Relaxed point defects in Cu2HgSnTeSe3 (Cm)

Each is one defect in a periodic cell, named by the atoms that it adds and removes. Nearby atoms may have rearranged, and its site needn't be the most stable one. Unless it was free, the lattice is the bulk crystal's, which may come from another functional.

Cu in place of one Se atom (Cu13Hg6Se17Sn6Te6, charge +1), relaxed in r2SCAN+rVV10:
48
Lattice="-4.1594 -8.3806 5.8129 4.1594 -8.3806 -5.8129 8.4329 -4.1903 5.8375" pbc="T T T"
Se 4.192 -12.549 -1.273
Te 4.272 -8.383 -1.337
Te 8.334 -12.57 -1.157
Cu 2.08 -15.571 -0.154
Cu 4.482 -14.628 -0.165
Cu 0.027 -10.361 0.048
Cu 8.33 -10.282 0.003
Cu 0.049 -6.434 0.02
Cu 4.241 -6.194 -0.02
Cu 4.178 -10.545 0.095
Cu 0.105 -2.07 0.155
Se 2.082 -10.609 1.239
Se 6.349 -6.351 1.229
Se 2.14 -6.235 1.21
Se 6.356 -14.754 1.293
Se 10.54 -14.616 1.277
Se 10.384 -10.502 1.324
Se 6.285 -10.419 1.268
Se 2.14 -2.109 1.394
Hg 2.03 -16.044 2.359
Sn 2.025 -12.923 2.622
Hg 2.263 -8.413 2.754
Hg 6.265 -4.221 2.836
Sn 6.156 -16.799 2.895
Hg 6.291 -12.561 2.919
Sn 10.452 -12.582 2.894
Sn 6.258 -8.372 2.851
Sn 2.052 -4.224 2.88
Hg -1.945 -12.531 2.95
Se 4.065 -16.744 4.381
Se 0.175 -12.555 4.508
Te 4.076 -12.557 4.529
Se 8.45 -12.599 4.523
Se 4.265 -8.367 4.514
Te 8.371 -16.786 4.623
Te -0.042 -8.498 4.556
Te 8.391 -8.395 4.62
Cu 4.273 -14.803 5.731
Cu 8.132 -19.024 5.76
Cu 4.245 -10.35 5.834
Cu 4.295 -6.423 5.892
Cu 0.029 -10.669 5.993
Se 6.326 -14.685 7.012
Se 6.348 -10.558 7.011
Se 2.182 -10.436 7.062
Sn 6.259 -12.625 8.565
Hg 6.369 -8.429 8.656
Se 4.37 -12.646 10.42

Cu in place of one Se atom (Cu13Hg6Se17Sn6Te6, charge -1), loosely relaxed in r2SCAN+rVV10:
48
Lattice="-4.1594 -8.3806 5.8129 4.1594 -8.3806 -5.8129 8.4329 -4.1903 5.8375" pbc="T T T"
Te 4.544 -8.414 -1.813
Se 4.241 -12.515 -1.442
Te 8.259 -12.398 -1.29
Cu 4.188 -10.38 -0.195
Cu 4.335 -6.46 -0.172
Cu 4.074 -14.494 -0.106
Cu 0.069 -6.373 -0.009
Cu 0.101 -1.95 0.093
Cu 6.285 -8.342 0.232
Cu 8.074 -10.374 0.299
Se 6.292 -14.684 0.951
Se 2.078 -10.538 1.048
Se 10.363 -10.506 1.095
Se 2.217 -6.293 1.094
Se 2.086 -14.735 1.209
Se 10.505 -14.538 1.162
Se 2.182 -2.031 1.277
Se 6.018 -10.499 1.479
Se 6.079 -6.228 1.537
Sn 5.988 -16.768 2.523
Sn 2.04 -12.641 2.613
Sn 2.036 -4.166 2.636
Hg 2.11 -8.428 2.724
Sn 10.483 -12.51 2.809
Hg 6.394 -13.05 2.978
Sn 6.205 -8.384 3.014
Te 8.206 -16.773 4.337
Hg 3.915 -16.742 4.284
Se 0.112 -12.679 4.385
Te 4.108 -12.729 4.513
Se 8.486 -12.555 4.492
Te -0.049 -8.412 4.488
Se 4.172 -8.381 4.539
Te 8.441 -8.329 4.594
Cu 8.364 -14.625 5.736
Cu -0.039 -10.704 5.721
Cu 4.365 -10.463 5.72
Cu 4.308 -6.292 5.714
Cu 8.437 -18.864 5.818
Cu 3.955 -14.733 6.124
Se 2.181 -10.473 6.762
Se 6.235 -14.655 6.96
Se 6.382 -10.539 7.002
Hg 6.44 -16.816 8.597
Sn 6.238 -12.594 8.57
Hg 6.368 -8.296 8.626
Hg 2.234 -12.064 8.827
Se 4.33 -12.554 10.334

Cu in place of one Se atom (Cu13Hg6Se17Sn6Te6, charge -3), relaxed in r2SCAN+rVV10:
48
Lattice="-4.1594 -8.3806 5.8129 4.1594 -8.3806 -5.8129 8.4329 -4.1903 5.8375" pbc="T T T"
Hg 7.036 -8.496 -1.478
Te 4.147 -8.363 -1.469
Se 4.227 -12.535 -1.354
Cu 4.083 -10.512 -0.074
Cu 4.116 -6.223 -0.087
Cu 0.162 -14.615 -0.045
Cu 0.107 -1.882 0.045
Cu 4.139 -14.455 0.098
Cu 8.114 -10.512 0.097
Se 10.41 -10.244 0.89
Se 6.339 -14.755 1.1
Se 10.513 -14.596 1.136
Se 2.012 -10.499 1.169
Se 2.053 -6.215 1.16
Se 6.097 -10.521 1.331
Se 6.105 -6.27 1.334
Se 2.102 -14.725 1.356
Se 2.114 -1.973 1.372
Sn 10.406 -12.437 2.605
Sn 1.941 -12.595 2.722
Sn 1.991 -4.124 2.719
Sn 5.975 -16.782 2.821
Hg -2.029 -12.591 2.838
Hg 2.024 -8.359 2.838
Sn 6.206 -8.392 2.812
Hg 6.38 -12.815 2.88
Te 8.483 -16.773 4.247
Se 8.497 -12.603 4.439
Se 4.212 -8.41 4.449
Te 4.169 -4.174 4.449
Te 4.1 -12.642 4.495
Se 0.026 -12.516 4.516
Te -0.084 -8.28 4.594
Te 8.371 -8.303 4.554
Cu 5.216 -16.84 5.341
Cu 8.441 -14.668 5.681
Cu 8.427 -10.595 5.713
Cu 4.287 -6.4 5.734
Cu 4.289 -10.406 5.772
Cu 3.914 -14.77 5.857
Cu -0.03 -10.508 5.868
Se 6.187 -15.028 6.632
Se 2.166 -10.424 6.916
Se 6.365 -10.569 6.957
Sn 6.302 -12.78 8.451
Hg 6.522 -8.405 8.458
Hg 2.357 -12.354 8.701
Se 4.403 -12.478 10.331

Cu in place of one Te atom (Cu13Hg6Se18Sn6Te5, charge -1), loosely relaxed in r2SCAN+rVV10:
48
Lattice="-4.1594 -8.3806 5.8129 4.1594 -8.3806 -5.8129 8.4329 -4.1903 5.8375" pbc="T T T"
Sn 2.103 -8.389 -2.72
Hg 5.496 -8.323 -1.871
Se 4.275 -12.573 -1.384
Cu 3.357 -8.335 -0.46
Cu 4.344 -10.624 -0.053
Cu 4.445 -6.085 -0.089
Cu 4.057 -14.514 0.043
Cu 8.492 -10.314 -0.014
Cu 0.058 -14.794 0.106
Cu 0.094 -1.96 0.118
Se 2.221 -6.505 0.824
Se 2.172 -10.337 0.949
Se 6.255 -14.813 1.143
Se 6.348 -10.37 1.176
Se 6.4 -6.329 1.224
Se 10.539 -14.523 1.304
Se 10.505 -10.657 1.268
Se 2.082 -14.76 1.4
Se 2.104 -2.009 1.423
Sn 2.039 -12.514 2.631
Sn 2.112 -4.277 2.643
Hg 6.164 -12.639 2.676
Sn 6.208 -16.794 2.828
Sn 6.249 -8.367 2.838
Hg 2.158 -8.326 2.829
Se 8.206 -12.583 4.318
Se 4.204 -16.776 4.41
Se 0.057 -12.526 4.388
Te 4.093 -12.55 4.505
Te -0.031 -8.368 4.529
Se 4.272 -8.342 4.52
Te 8.38 -16.817 4.564
Te 8.396 -8.342 4.607
Te 4.162 -4.182 4.574
Cu 4.319 -14.811 5.733
Cu 8.423 -14.517 5.69
Cu 8.377 -10.661 5.705
Cu 4.252 -10.362 5.828
Cu -0.076 -10.595 5.878
Cu 4.295 -6.354 5.883
Se 6.373 -14.627 6.994
Se 6.349 -10.537 7.04
Se 2.123 -10.439 7.005
Hg 6.339 -16.839 8.572
Sn 6.262 -12.595 8.612
Hg 6.392 -8.326 8.632
Hg 2.216 -12.532 8.713
Se 4.333 -12.573 10.344

Cu in place of one Te atom (Cu13Hg6Se18Sn6Te5, charge -3), relaxed in r2SCAN+rVV10:
48
Lattice="-4.1594 -8.3806 5.8129 4.1594 -8.3806 -5.8129 8.4329 -4.1903 5.8375" pbc="T T T"
Sn 2.222 -8.434 -2.851
Hg 5.516 -8.215 -1.772
Se 4.281 -12.563 -1.349
Cu 3.326 -8.413 -0.478
Cu 8.478 -10.328 -0.055
Cu 4.492 -6.215 -0.089
Cu 4.438 -10.63 -0.009
Cu 0.079 -14.825 0.075
Cu 4.001 -14.544 0.068
Cu 0.061 -1.931 0.099
Se 2.257 -10.177 0.897
Se 2.284 -6.631 0.857
Se 6.225 -14.792 1.154
Se 10.446 -14.568 1.167
Se 10.507 -10.608 1.208
Se 6.422 -10.395 1.226
Se 6.44 -6.318 1.288
Se 2.049 -14.973 1.444
Se 2.013 -1.695 1.494
Sn 1.95 -4.162 2.411
Sn 1.92 -12.566 2.497
Sn 6.236 -16.772 2.848
Hg -1.991 -12.703 2.812
Hg 6.149 -12.648 2.785
Hg -1.973 -4.078 2.79
Hg 2.187 -8.369 2.911
Sn 6.291 -8.377 2.874
Hg 6.272 -4.146 2.927
Se 8.3 -12.587 4.25
Se 4.24 -16.734 4.427
Te 3.997 -4.142 4.442
Se 0.082 -12.551 4.525
Te 3.996 -12.582 4.483
Te -0.043 -8.378 4.526
Te 8.437 -16.81 4.573
Se 4.302 -8.368 4.56
Te 8.455 -8.362 4.652
Cu 8.465 -14.497 5.687
Cu 8.444 -10.705 5.719
Cu 4.35 -14.789 5.805
Cu 4.22 -10.418 5.846
Cu 4.183 -6.297 5.791
Cu -0.176 -10.559 5.953
Se 6.431 -14.649 7.024
Se 6.371 -10.541 7.017
Se 2.084 -10.411 7.022
Sn 6.269 -12.593 8.585
Se 4.3 -12.573 10.271

Cu in place of one Te atom (Cu13Hg6Se18Sn6Te5, charge -2, atomic moments summing to 0.8 μB), relaxed in r2SCAN+rVV10:
48
Lattice="-4.1594 -8.3806 5.8129 4.1594 -8.3806 -5.8129 8.4329 -4.1903 5.8375" pbc="T T T"
Sn 2.173 -8.418 -2.799
Hg 5.49 -8.185 -1.841
Se 4.265 -12.582 -1.357
Cu 3.344 -8.405 -0.46
Cu 4.477 -6.179 -0.108
Cu 4.39 -10.656 -0.011
Cu 8.489 -10.315 -0.026
Cu 0.072 -14.811 0.088
Cu 4.028 -14.538 0.066
Cu 0.075 -1.947 0.1
Se 2.262 -6.574 0.842
Se 2.214 -10.212 0.897
Se 6.244 -14.799 1.15
Se 10.49 -14.555 1.227
Se 10.512 -10.626 1.236
Se 6.385 -10.375 1.199
Se 6.423 -6.319 1.255
Se 2.06 -14.882 1.432
Se 2.044 -1.834 1.478
Sn 2.026 -4.215 2.536
Sn 1.972 -12.528 2.55
Hg 6.15 -12.64 2.737
Sn 6.213 -16.78 2.835
Sn 6.277 -8.364 2.855
Hg 2.173 -8.33 2.883
Se 8.264 -12.577 4.268
Se 4.206 -16.761 4.416
Te 4.037 -12.568 4.491
Se 0.074 -12.54 4.482
Te -0.046 -8.383 4.535
Se 4.295 -8.374 4.543
Te 4.079 -4.161 4.515
Te 8.405 -16.811 4.568
Te 8.429 -8.352 4.617
Cu 8.441 -14.498 5.678
Cu 8.43 -10.682 5.705
Cu 4.337 -14.804 5.761
Cu 4.242 -6.34 5.823
Cu -0.143 -10.581 5.944
Cu 4.236 -10.405 5.852
Se 6.401 -14.641 7.004
Se 6.371 -10.545 7.02
Se 2.099 -10.425 7.018
Hg 6.413 -16.86 8.621
Sn 6.269 -12.598 8.594
Hg 6.423 -8.311 8.625
Hg 2.161 -12.524 8.728
Se 4.317 -12.573 10.302

Cu in place of one Te atom (Cu13Hg6Se18Sn6Te5, charge -4, atomic moments summing to 0.7 μB), relaxed in r2SCAN+rVV10:
48
Lattice="-4.1594 -8.3806 5.8129 4.1594 -8.3806 -5.8129 8.4329 -4.1903 5.8375" pbc="T T T"
Sn 2.213 -8.436 -2.851
Hg 5.534 -8.19 -1.845
Se 4.261 -12.565 -1.246
Cu 3.363 -8.401 -0.542
Cu 4.523 -10.555 -0.065
Cu 8.49 -10.352 -0.079
Cu 4.541 -6.253 -0.076
Cu 0.084 -14.812 0.108
Cu 4.019 -14.573 0.11
Cu 0.061 -1.927 0.106
Se 2.317 -10.167 0.768
Se 2.309 -6.639 0.77
Se 6.248 -14.796 1.165
Se 10.438 -14.591 1.172
Se 10.502 -10.592 1.227
Se 6.458 -10.389 1.239
Se 6.479 -6.321 1.294
Se 2.056 -14.94 1.472
Se 1.995 -1.715 1.528
Sn 1.834 -4.21 2.407
Sn 1.771 -12.497 2.482
Hg 6.109 -12.633 2.793
Hg 2.145 -8.401 2.785
Hg -1.93 -4.08 2.834
Sn 6.242 -16.771 2.855
Hg -1.946 -12.711 2.883
Sn 6.291 -8.374 2.879
Hg 6.261 -4.148 2.933
Se 8.278 -12.603 4.242
Se 4.262 -16.724 4.448
Te 3.942 -12.583 4.441
Te 3.97 -4.159 4.426
Te -0.021 -8.389 4.526
Se 4.263 -8.385 4.512
Te 8.436 -16.814 4.578
Se 0.047 -12.552 4.665
Te 8.437 -8.366 4.667
Cu 8.463 -14.503 5.694
Cu 8.439 -10.718 5.703
Cu 4.378 -14.747 5.786
Cu 4.232 -10.434 5.806
Cu 4.194 -6.323 5.763
Cu -0.179 -10.539 6.027
Se 6.369 -10.541 7.022
Se 2.109 -10.405 7.029
Se 6.441 -14.653 7.053
Sn 6.263 -12.589 8.601
Se 4.294 -12.56 10.292

Cu in place of one Sn atom (Cu13Hg6Se18Sn5Te6, charge -3), relaxed in r2SCAN+rVV10:
48
Lattice="-4.1594 -8.3806 5.8129 4.1594 -8.3806 -5.8129 8.4329 -4.1903 5.8375" pbc="T T T"
Se 4.217 -12.583 -1.329
Te 4.151 -8.39 -1.286
Cu 4.223 -10.601 0.027
Cu 8.442 -10.313 -0.027
Cu 4.22 -6.167 0.008
Cu 0.016 -1.965 0.006
Cu 4.267 -14.537 0.08
Se 2.1 -14.631 1.209
Se 10.498 -14.611 1.225
Se 2.09 -10.554 1.204
Se 10.52 -10.559 1.212
Se 6.343 -10.442 1.217
Se 6.324 -6.335 1.22
Se 2.107 -6.231 1.219
Se 2.096 -2.138 1.24
Se 6.287 -14.916 1.292
Hg 6.302 -12.771 2.694
Cu 6.23 -16.784 2.796
Sn 2.043 -12.603 2.811
Sn 10.405 -12.585 2.836
Sn 6.179 -8.391 2.788
Sn 2.043 -4.178 2.83
Hg 2.16 -8.424 2.858
Hg 2.374 -16.723 2.972
Hg 10.412 -16.749 2.968
Se 4.483 -16.772 4.423
Te 8.167 -16.769 4.464
Se 8.415 -12.571 4.489
Se 0.054 -12.542 4.488
Se 4.257 -8.369 4.545
Te 8.352 -8.37 4.541
Te 4.183 -12.558 4.563
Te -0.047 -8.373 4.578
Te 4.198 -4.198 4.565
Cu 8.459 -18.909 5.783
Cu 4.241 -14.84 5.759
Cu 8.441 -14.614 5.766
Cu 8.432 -10.592 5.834
Cu 0.085 -10.581 5.906
Cu 4.186 -10.361 5.894
Cu 4.174 -6.391 5.902
Se 6.341 -14.604 7.002
Se 6.333 -10.529 7.048
Se 2.132 -10.256 7.092
Hg 2.165 -12.382 8.527
Hg 6.392 -16.764 8.626
Sn 6.256 -12.579 8.633
Se 4.276 -12.563 10.299

Cu in place of one Sn atom (Cu13Hg6Se18Sn5Te6, charge -1), relaxed in r2SCAN+rVV10:
48
Lattice="-4.1594 -8.3806 5.8129 4.1594 -8.3806 -5.8129 8.4329 -4.1903 5.8375" pbc="T T T"
Se 4.201 -12.587 -1.323
Te 4.16 -8.396 -1.27
Cu 0.039 -14.722 -0.037
Cu 4.233 -10.613 0.031
Cu 8.42 -10.303 -0.012
Cu 0 -6.426 0.001
Cu 4.234 -6.177 0.012
Cu 0.017 -1.95 0.007
Cu 4.276 -14.542 0.069
Se 2.107 -14.617 1.217
Se 10.504 -14.611 1.233
Se 2.103 -10.545 1.213
Se 10.513 -10.547 1.213
Se 6.334 -10.445 1.229
Se 6.326 -6.329 1.232
Se 2.113 -6.234 1.213
Se 2.105 -2.14 1.236
Se 6.293 -14.915 1.271
Hg 6.301 -12.753 2.72
Cu 6.235 -16.776 2.787
Sn 2.029 -12.585 2.819
Sn 10.419 -12.58 2.841
Sn 6.215 -8.385 2.812
Sn 2.024 -4.187 2.824
Hg 10.412 -16.76 2.95
Hg 2.337 -16.733 2.937
Hg 2.139 -8.401 2.851
Se 4.453 -16.778 4.399
Te 8.167 -16.769 4.453
Se 8.414 -12.598 4.486
Se 0.05 -12.549 4.508
Se 4.261 -8.362 4.514
Te 4.181 -12.583 4.568
Te -0.061 -8.372 4.565
Te 8.371 -8.374 4.566
Te 4.189 -4.182 4.57
Cu 4.236 -14.863 5.772
Cu 8.455 -14.622 5.801
Cu 0.106 -10.58 5.881
Cu 4.187 -10.365 5.859
Cu 4.189 -6.387 5.897
Se 6.34 -14.612 7.006
Se 6.328 -10.528 7.036
Se 2.146 -10.241 7.071
Hg 2.154 -12.388 8.533
Hg 6.395 -16.76 8.635
Sn 6.249 -12.572 8.625
Se 4.261 -12.544 10.297

Cu in place of one Sn atom (Cu13Hg6Se18Sn5Te6, charge -2, atomic moments summing to 0.8 μB), relaxed in r2SCAN+rVV10:
48
Lattice="-4.1594 -8.3806 5.8129 4.1594 -8.3806 -5.8129 8.4329 -4.1903 5.8375" pbc="T T T"
Se 4.211 -12.584 -1.326
Te 4.151 -8.395 -1.277
Cu 0.035 -14.719 -0.045
Cu 4.229 -10.609 0.031
Cu 8.419 -10.305 -0.013
Cu 4.231 -6.177 0.014
Cu 0.019 -1.957 0.012
Cu 4.273 -14.542 0.065
Se 2.105 -14.622 1.214
Se 10.503 -14.613 1.235
Se 10.515 -10.551 1.212
Se 2.099 -10.546 1.214
Se 6.334 -10.448 1.231
Se 6.328 -6.329 1.23
Se 2.111 -6.232 1.215
Se 2.109 -2.14 1.234
Se 6.293 -14.916 1.271
Hg 6.303 -12.769 2.717
Cu 6.228 -16.774 2.788
Sn 2.037 -12.592 2.815
Sn 10.41 -12.58 2.838
Sn 6.203 -8.387 2.804
Sn 2.037 -4.181 2.827
Hg 2.146 -8.407 2.857
Hg 10.412 -16.758 2.962
Hg 2.348 -16.727 2.953
Se 4.462 -16.775 4.41
Te 8.167 -16.766 4.458
Se 0.053 -12.555 4.494
Se 8.418 -12.589 4.492
Se 4.261 -8.365 4.528
Te 4.175 -12.573 4.558
Te -0.058 -8.377 4.569
Te 8.362 -8.372 4.558
Te 4.187 -4.185 4.564
Cu 4.237 -14.848 5.765
Cu 8.452 -14.622 5.795
Cu 8.432 -10.606 5.834
Cu 0.105 -10.591 5.877
Cu 4.191 -10.367 5.865
Cu 4.19 -6.384 5.896
Se 6.339 -14.609 7.007
Se 6.331 -10.527 7.041
Se 2.143 -10.242 7.073
Hg 2.157 -12.375 8.533
Hg 6.391 -16.764 8.633
Sn 6.247 -12.575 8.628
Se 4.266 -12.554 10.3

Hg in place of one Se atom (Cu12Hg7Se17Sn6Te6, charge +2), relaxed in r2SCAN+rVV10:
48
Lattice="-4.1594 -8.3806 5.8129 4.1594 -8.3806 -5.8129 8.4329 -4.1903 5.8375" pbc="T T T"
Hg 6.303 -8.593 -2.873
Se 4.191 -12.485 -1.327
Te 4.104 -8.313 -1.244
Cu 4.597 -14.536 -0.241
Cu 0.035 -10.338 0.039
Cu 8.38 -10.299 0.019
Cu 0.02 -6.434 0.007
Cu 4.223 -6.077 -0.012
Cu 4.17 -10.526 0.084
Cu 0.027 -2.065 0.052
Hg 2.097 -14.957 0.844
Se 10.517 -14.615 1.227
Se 2.084 -10.517 1.235
Se 6.291 -10.396 1.217
Se 6.308 -6.342 1.194
Se 2.118 -6.226 1.179
Se 2.11 -2.219 1.216
Se 6.394 -14.695 1.268
Se 10.43 -10.484 1.296
Sn 2.038 -12.671 2.729
Sn 6.227 -16.759 2.842
Sn 10.395 -12.584 2.824
Sn 6.235 -8.358 2.812
Hg 2.176 -8.348 2.812
Sn 2.045 -4.248 2.85
Hg -1.99 -12.498 2.908
Hg 6.299 -12.5 2.889
Se 4.25 -16.68 4.524
Se 8.436 -12.586 4.504
Se 0.125 -12.48 4.495
Se 4.255 -8.351 4.481
Te 8.39 -16.753 4.606
Te 4.122 -12.498 4.571
Te -0.04 -8.41 4.564
Te 8.369 -8.419 4.574
Te 4.181 -4.145 4.58
Cu 8.041 -19.054 5.571
Cu 4.28 -14.693 5.839
Cu 4.29 -6.376 5.811
Cu 0.078 -10.574 5.936
Cu 4.253 -10.287 5.87
Se 6.347 -10.537 7.015
Se 6.36 -14.606 7.052
Se 2.18 -10.415 7.057
Hg 2.142 -12.612 8.616
Sn 6.247 -12.56 8.619
Hg 6.358 -8.4 8.622
Se 4.276 -12.69 10.316

Hg in place of one Se atom (Cu12Hg7Se17Sn6Te6, charge -2), loosely relaxed in r2SCAN+rVV10:
48
Lattice="-4.1594 -8.3806 5.8129 4.1594 -8.3806 -5.8129 8.4329 -4.1903 5.8375" pbc="T T T"
Sn 2.074 -8.465 -2.876
Se 4.173 -12.547 -1.428
Te 4.41 -8.423 -1.445
Cu 4.115 -10.566 -0.098
Cu 4.182 -6.249 -0.149
Cu 4.141 -14.481 -0.027
Cu -0.016 -6.369 0.032
Cu -0.016 -1.913 0.05
Cu 8.243 -10.827 0.487
Se 6.289 -14.725 1.056
Se 2.022 -14.565 1.121
Se 2.037 -10.541 1.138
Se 2.132 -6.288 1.129
Se 10.469 -14.607 1.247
Se 2.085 -2.162 1.171
Se 6.078 -10.584 1.323
Se 10.441 -10.618 1.336
Se 6.105 -6.252 1.343
Sn 5.743 -16.769 2.691
Sn 2.02 -12.591 2.724
Sn 1.994 -4.205 2.71
Hg 6.482 -12.811 2.84
Hg 2.171 -8.416 2.765
Sn 6.209 -8.423 2.792
Hg 2.806 -16.713 2.874
Hg 10.354 -16.749 2.931
Hg 10.478 -8.409 2.879
Te 8.089 -16.736 4.431
Se 0.056 -12.577 4.417
Te 4.173 -12.606 4.476
Te 0.001 -8.354 4.545
Se 4.248 -8.36 4.482
Te 4.155 -4.159 4.476
Se 8.455 -12.57 4.578
Te 8.313 -8.336 4.617
Hg 4.293 -16.78 5.415
Cu 4.318 -10.376 5.741
Cu 8.336 -18.864 5.817
Cu 8.355 -14.621 5.817
Cu 0.022 -10.611 5.794
Cu 4.275 -6.363 5.788
Cu 4.092 -14.336 6.285
Se 2.186 -10.419 6.869
Se 6.303 -14.551 7.131
Se 6.318 -10.523 7.061
Hg 2.245 -12.359 8.629
Sn 6.268 -12.506 8.708
Se 4.278 -12.509 10.359

Hg in place of one Se atom (Cu12Hg7Se17Sn6Te6, charge -4), loosely relaxed in r2SCAN+rVV10:
48
Lattice="-4.1594 -8.3806 5.8129 4.1594 -8.3806 -5.8129 8.4329 -4.1903 5.8375" pbc="T T T"
Sn 2.237 -8.541 -2.7
Se 4.158 -12.518 -1.491
Te 4.864 -8.372 -1.292
Cu 4.301 -6.154 -0.154
Cu 4.163 -14.45 -0.091
Cu 4.247 -10.585 -0.119
Cu -0.026 -1.871 0.094
Cu 8.282 -10.928 0.489
Se 2.188 -6.529 0.904
Se 6.307 -14.791 0.985
Se 2.063 -14.588 1.106
Se 2.107 -10.531 1.063
Se 2.155 -1.959 1.141
Se 10.421 -14.58 1.193
Se 6.118 -10.831 1.362
Se 10.455 -10.703 1.368
Se 6.147 -5.996 1.389
Sn 1.884 -4.255 2.422
Sn 6.425 -8.415 2.611
Sn 5.75 -16.736 2.679
Sn 2.023 -12.564 2.683
Hg 2.396 -8.402 2.729
Hg 2.91 -16.698 2.809
Hg 6.467 -12.974 2.846
Hg 10.344 -16.655 2.893
Hg 10.408 -8.512 2.897
Te 8.049 -16.757 4.441
Se 0.051 -12.516 4.384
Se 4.414 -8.381 4.407
Te 0.09 -8.299 4.413
Te 4.022 -4.134 4.36
Te 4.174 -12.595 4.453
Se 8.356 -12.636 4.562
Te 8.372 -8.36 4.757
Hg 4.23 -16.804 5.553
Cu 4.284 -6.333 5.629
Cu 0.053 -10.525 5.72
Cu 4.324 -10.363 5.724
Cu 8.384 -14.637 5.844
Cu 8.333 -18.872 5.871
Cu 8.361 -10.657 5.863
Cu 4.141 -14.278 6.302
Se 2.189 -10.344 6.871
Se 6.294 -10.519 7.086
Se 6.322 -14.593 7.167
Sn 6.276 -12.522 8.705
Hg 2.187 -12.233 8.709
Se 4.281 -12.487 10.359

Hg in place of one Se atom (Cu12Hg7Se17Sn6Te6, charge +1, atomic moments summing to 0.8 μB), loosely relaxed in r2SCAN+rVV10:
48
Lattice="-4.1594 -8.3806 5.8129 4.1594 -8.3806 -5.8129 8.4329 -4.1903 5.8375" pbc="T T T"
Hg 6.307 -8.573 -2.889
Se 4.202 -12.473 -1.295
Te 4.113 -8.277 -1.258
Cu 4.597 -14.546 -0.241
Cu 8.38 -10.285 0.017
Cu 0.016 -6.436 0.006
Cu 4.207 -6.069 0.032
Cu 4.188 -10.481 0.072
Cu 0.033 -10.329 0.051
Cu 0.025 -2.065 0.054
Hg 2.081 -15.042 0.774
Se 10.521 -14.61 1.238
Se 2.102 -10.515 1.222
Se 6.296 -10.394 1.222
Se 6.305 -6.359 1.193
Se 2.104 -6.235 1.202
Se 2.1 -2.23 1.235
Se 6.395 -14.692 1.278
Se 10.435 -10.473 1.291
Sn 2.003 -12.731 2.695
Sn 6.233 -16.761 2.845
Sn 10.388 -12.571 2.819
Hg 2.199 -8.396 2.793
Sn 6.236 -8.364 2.822
Hg -1.951 -12.488 2.936
Hg 6.272 -12.499 2.904
Sn 2.029 -4.255 2.851
Se 4.253 -16.669 4.52
Se 8.434 -12.588 4.499
Se 0.129 -12.467 4.544
Te -0.004 -8.416 4.542
Se 4.264 -8.326 4.493
Te 8.39 -16.759 4.63
Te 4.099 -12.505 4.565
Te 8.372 -8.422 4.568
Te 4.177 -4.132 4.581
Cu 8.029 -19.081 5.544
Cu 4.277 -14.687 5.849
Cu 4.259 -10.295 5.832
Cu 4.294 -6.352 5.825
Cu 0.075 -10.549 5.957
Se 6.346 -10.523 7.023
Se 6.359 -14.606 7.056
Se 2.193 -10.402 7.05
Hg 2.121 -12.61 8.589
Sn 6.256 -12.556 8.618
Hg 6.371 -8.401 8.644
Se 4.254 -12.715 10.273

Hg in place of one Se atom (Cu12Hg7Se17Sn6Te6, charge -1, atomic moments summing to 0.7 μB), relaxed in r2SCAN+rVV10:
48
Lattice="-4.1594 -8.3806 5.8129 4.1594 -8.3806 -5.8129 8.4329 -4.1903 5.8375" pbc="T T T"
Sn 2.105 -8.465 -2.916
Se 4.127 -12.537 -1.436
Te 4.41 -8.411 -1.412
Cu 4.13 -10.568 -0.083
Cu 4.187 -6.231 -0.121
Cu 4.161 -14.473 -0.042
Cu -0.009 -6.384 0.026
Cu 0.006 -1.943 0.042
Cu 8.251 -10.817 0.523
Se 6.301 -14.698 1.054
Se 2.043 -14.563 1.111
Se 2.041 -10.541 1.133
Se 2.129 -6.269 1.14
Se 10.49 -14.616 1.231
Se 2.107 -2.176 1.168
Se 10.468 -10.618 1.32
Se 6.087 -10.551 1.364
Se 6.117 -6.26 1.36
Sn 5.701 -16.757 2.633
Sn 2.028 -12.584 2.724
Sn 1.973 -4.206 2.733
Hg 2.754 -16.717 2.814
Hg 2.139 -8.41 2.764
Sn 6.189 -8.406 2.821
Hg 10.298 -16.747 2.919
Hg 6.482 -12.826 2.881
Te 8.011 -16.749 4.426
Se 0.064 -12.582 4.415
Te 4.181 -12.619 4.492
Se 4.224 -8.366 4.488
Te 4.141 -4.15 4.502
Se 8.508 -12.577 4.559
Te -0.003 -8.36 4.556
Te 8.322 -8.358 4.59
Hg 4.231 -16.781 5.396
Cu 4.32 -10.385 5.742
Cu 8.357 -18.864 5.808
Cu 8.367 -14.628 5.794
Cu 0.039 -10.621 5.786
Cu 4.288 -6.364 5.784
Cu 4.113 -14.345 6.31
Se 2.191 -10.431 6.874
Se 6.329 -14.545 7.126
Se 6.326 -10.517 7.055
Hg 6.342 -16.781 8.678
Sn 6.268 -12.503 8.702
Hg 2.227 -12.341 8.668
Se 4.282 -12.522 10.359
